Relaxed crystal structures

LaPd (Pnma), relaxed in r2SCAN:
{"group": "Pnma", "cell": {"a": 7.476, "b": 4.733, "c": 5.773}, "sites": [["La", "4c", 0.186, 0.25, 0.1449], ["Pd", "4c", 0.0426, 0.25, 0.6541]]}

LaPd (I41/amd), relaxed in r2SCAN:
{"group": "I4_1/amd", "origin": 2, "cell": {"a": 4.189, "c": 23.467}, "sites": [["La", "8e", 0, 0.25, 0.182], ["Pd", "8e", 0, 0.25, 0.0453]]}

LaPd (Fm-3m), relaxed in r2SCAN:
{"group": "Fm-3m", "cell": {"a": 6.026}, "sites": [["La", "4a", 0, 0, 0], ["Pd", "4b", 0.5, 0.5, 0.5]]}

LaPd (Fm-3m), no spin, relaxed in r2SCAN:
{"group": "Fm-3m", "cell": {"a": 6.026}, "sites": [["La", "4a", 0, 0, 0], ["Pd", "4b", 0.5, 0.5, 0.5]]}

LaPd (Cmcm), relaxed in r2SCAN:
{"group": "Cmcm", "cell": {"a": 4.271, "b": 35.285, "c": 4.096}, "sites": [["La", "4c", 0, 0.0456, 0.25], ["La", "4c", 0, 0.3786, 0.25], ["La", "4c", 0, 0.7882, 0.25], ["Pd", "4c", 0, 0.4697, 0.25], ["Pd", "4c", 0, 0.1364, 0.25], ["Pd", "4c", 0, 0.6967, 0.25]]}

LaPd (I41/amd), relaxed in PBE:
{"group": "I4_1/amd", "origin": 2, "cell": {"a": 4.236, "c": 23.201}, "sites": [["La", "8e", 0, 0.25, 0.1819], ["Pd", "8e", 0, 0.25, 0.0453]]}

LaPd (Cmcm), relaxed in PBE:
{"group": "Cmcm", "cell": {"a": 3.984, "b": 11.135, "c": 4.676}, "sites": [["La", "4c", 0, 0.1349, 0.25], ["Pd", "4c", 0, 0.4121, 0.25]]}
